Relaxed structures from a DFT study of CoH adsorbed on Al/Co-terminated CoAl(110)

They can include metastable forms and reference structures, such as a clean host or a free molecule. Learned potentials proposed many of the starting structures, and made any amorphous part.

A slab (Al32Co33H, net moment 3.4 μB), relaxed in rev-vdW-DF2 with the first 32 atoms held:
66
Lattice="9.8332 0 0 -3.2777 9.2708 0 0 0 20" pbc="T T F"
Al 0 0 6
Co 2.458 0 6
Al 4.917 0 6
Co 7.375 0 6
Co -0.819 2.318 6
Al 1.639 2.318 6
Co 4.097 2.318 6
Al 6.555 2.318 6
Al -1.639 4.635 6
Co 0.819 4.635 6
Al 3.278 4.635 6
Co 5.736 4.635 6
Co -2.458 6.953 6
Al 0 6.953 6
Co 2.458 6.953 6
Al 4.917 6.953 6
Co 0.819 1.159 8.007
Al 3.278 1.159 8.007
Co 5.736 1.159 8.007
Al 8.194 1.159 8.007
Al 0 3.477 8.007
Co 2.458 3.477 8.007
Al 4.917 3.477 8.007
Co 7.375 3.477 8.007
Co -0.819 5.794 8.007
Al 1.639 5.794 8.007
Co 4.097 5.794 8.007
Al 6.555 5.794 8.007
Al -1.639 8.112 8.007
Co 0.819 8.112 8.007
Al 3.278 8.112 8.007
Co 5.736 8.112 8.007
Al 0.018 0.026 9.97
Al 1.635 2.312 10.021
Co 4.093 2.312 9.995
Al 6.554 2.318 10.017
Co 9.01 2.322 9.996
Co 0.815 4.63 9.995
Al 3.261 4.612 9.993
Al 8.189 4.639 10.007
Co 5.71 4.652 10.023
Co 2.482 6.934 10.023
Al 0.001 6.952 10.017
Co 7.365 6.967 10.014
Co -0.814 9.269 9.996
Al 1.644 9.267 10.007
Co 4.114 9.266 10.014
Al 4.92 6.958 10.07
Co 0.801 1.133 11.936
Co 5.718 1.153 11.934
Co 2.451 3.467 11.928
Co 7.382 3.488 11.929
Co -0.82 5.776 11.934
Co 0.827 8.123 11.929
Co 4.003 5.662 12.042
Co 5.838 8.256 11.982
Al 3.26 1.154 12.14
Al 4.941 3.433 12.126
Al 0.001 3.458 12.14
Al 1.59 5.803 12.126
Al 6.589 5.788 12.119
Al 3.26 8.142 12.119
Al 8.162 1.201 12.172
Al -1.589 8.096 12.172
H 3.911 5.53 13.602
Co 4.958 7.013 13.563

A slab (Al32Co33H, net moment 3.1 μB), relaxed in rev-vdW-DF2 with the first 32 atoms held:
66
Lattice="9.8332 0 0 -3.2777 9.2708 0 0 0 20" pbc="T T F"
Al 0 0 6
Co 2.458 0 6
Al 4.917 0 6
Co 7.375 0 6
Co -0.819 2.318 6
Al 1.639 2.318 6
Co 4.097 2.318 6
Al 6.555 2.318 6
Al -1.639 4.635 6
Co 0.819 4.635 6
Al 3.278 4.635 6
Co 5.736 4.635 6
Co -2.458 6.953 6
Al 0 6.953 6
Co 2.458 6.953 6
Al 4.917 6.953 6
Co 0.819 1.159 8.007
Al 3.278 1.159 8.007
Co 5.736 1.159 8.007
Al 8.194 1.159 8.007
Al 0 3.477 8.007
Co 2.458 3.477 8.007
Al 4.917 3.477 8.007
Co 7.375 3.477 8.007
Co -0.819 5.794 8.007
Al 1.639 5.794 8.007
Co 4.097 5.794 8.007
Al 6.555 5.794 8.007
Al -1.639 8.112 8.007
Co 0.819 8.112 8.007
Al 3.278 8.112 8.007
Co 5.736 8.112 8.007
Co 2.476 0.023 9.972
Al 4.935 0.006 10.004
Al 1.634 2.332 10.011
Co 4.095 2.319 9.984
Al 6.556 2.299 10.004
Co 9.013 2.314 10.007
Al 3.263 4.635 10.011
Co 5.72 4.611 9.972
Al 8.19 4.63 10.045
Co 0.79 4.656 10.022
Co -2.45 6.947 9.992
Al 0.004 6.959 10.045
Co 2.461 6.955 10.007
Al 4.92 6.95 10.04
Al -3.274 9.268 10.041
Co 4.119 9.255 10.009
Co 5.763 1.141 11.937
Co 0.831 1.216 11.947
Co 7.353 3.387 11.933
Co 2.436 3.492 11.933
Co 4.047 5.765 11.947
Co 0.896 8.162 11.934
Al 6.465 5.645 12.003
Al -1.529 8.248 12.003
Al 3.309 1.203 12.137
Al 4.884 3.433 12.137
Al -0.022 3.506 12.148
Co -0.875 5.834 12.087
Al 1.604 5.804 12.148
Co 5.826 8.048 12.063
Al 8.22 1.109 12.161
Al 3.333 8.105 12.161
Co 7.331 6.984 13.639
H -1.076 5.976 13.659

A slab (Al32Co33H, net moment 3.4 μB), relaxed in rev-vdW-DF2 with the first 32 atoms held:
66
Lattice="9.8332 0 0 -3.2777 9.2708 0 0 0 20" pbc="T T F"
Al 0 0 6
Co 2.458 0 6
Al 4.917 0 6
Co 7.375 0 6
Co -0.819 2.318 6
Al 1.639 2.318 6
Co 4.097 2.318 6
Al 6.555 2.318 6
Al -1.639 4.635 6
Co 0.819 4.635 6
Al 3.278 4.635 6
Co 5.736 4.635 6
Co -2.458 6.953 6
Al 0 6.953 6
Co 2.458 6.953 6
Al 4.917 6.953 6
Co 0.819 1.159 8.007
Al 3.278 1.159 8.007
Co 5.736 1.159 8.007
Al 8.194 1.159 8.007
Al 0 3.477 8.007
Co 2.458 3.477 8.007
Al 4.917 3.477 8.007
Co 7.375 3.477 8.007
Co -0.819 5.794 8.007
Al 1.639 5.794 8.007
Co 4.097 5.794 8.007
Al 6.555 5.794 8.007
Al -1.639 8.112 8.007
Co 0.819 8.112 8.007
Al 3.278 8.112 8.007
Co 5.736 8.112 8.007
Co 2.448 0.014 10.014
Co -0.803 2.313 10.014
Al 1.657 2.343 9.969
Co 4.102 2.316 9.997
Al 6.56 2.314 10.007
Co 0.816 4.64 9.996
Al 3.273 4.629 10.022
Co 5.732 4.63 9.995
Al 8.193 4.636 10.018
Co 2.454 6.948 9.995
Al 4.9 6.93 9.993
Al -0.005 6.957 10.007
Co 7.349 6.97 10.023
Al 1.64 9.269 10.018
Co 4.121 9.252 10.023
Al 0.004 0.005 10.068
Co 5.744 1.17 11.93
Co 2.439 3.449 11.936
Co 7.357 3.47 11.935
Co -0.812 5.806 11.929
Co 4.091 5.786 11.928
Co 0.819 8.092 11.935
Co 0.92 1.301 11.981
Co 5.645 7.984 12.042
Al 8.177 1.188 12.12
Al 4.898 3.472 12.14
Al 1.641 5.775 12.14
Al 6.58 5.752 12.125
Al -1.606 8.106 12.12
Al 3.229 8.121 12.125
Al 3.328 1.142 12.171
Al -0.033 3.518 12.171
Co 0.044 0.063 13.57
H 5.553 7.852 13.603
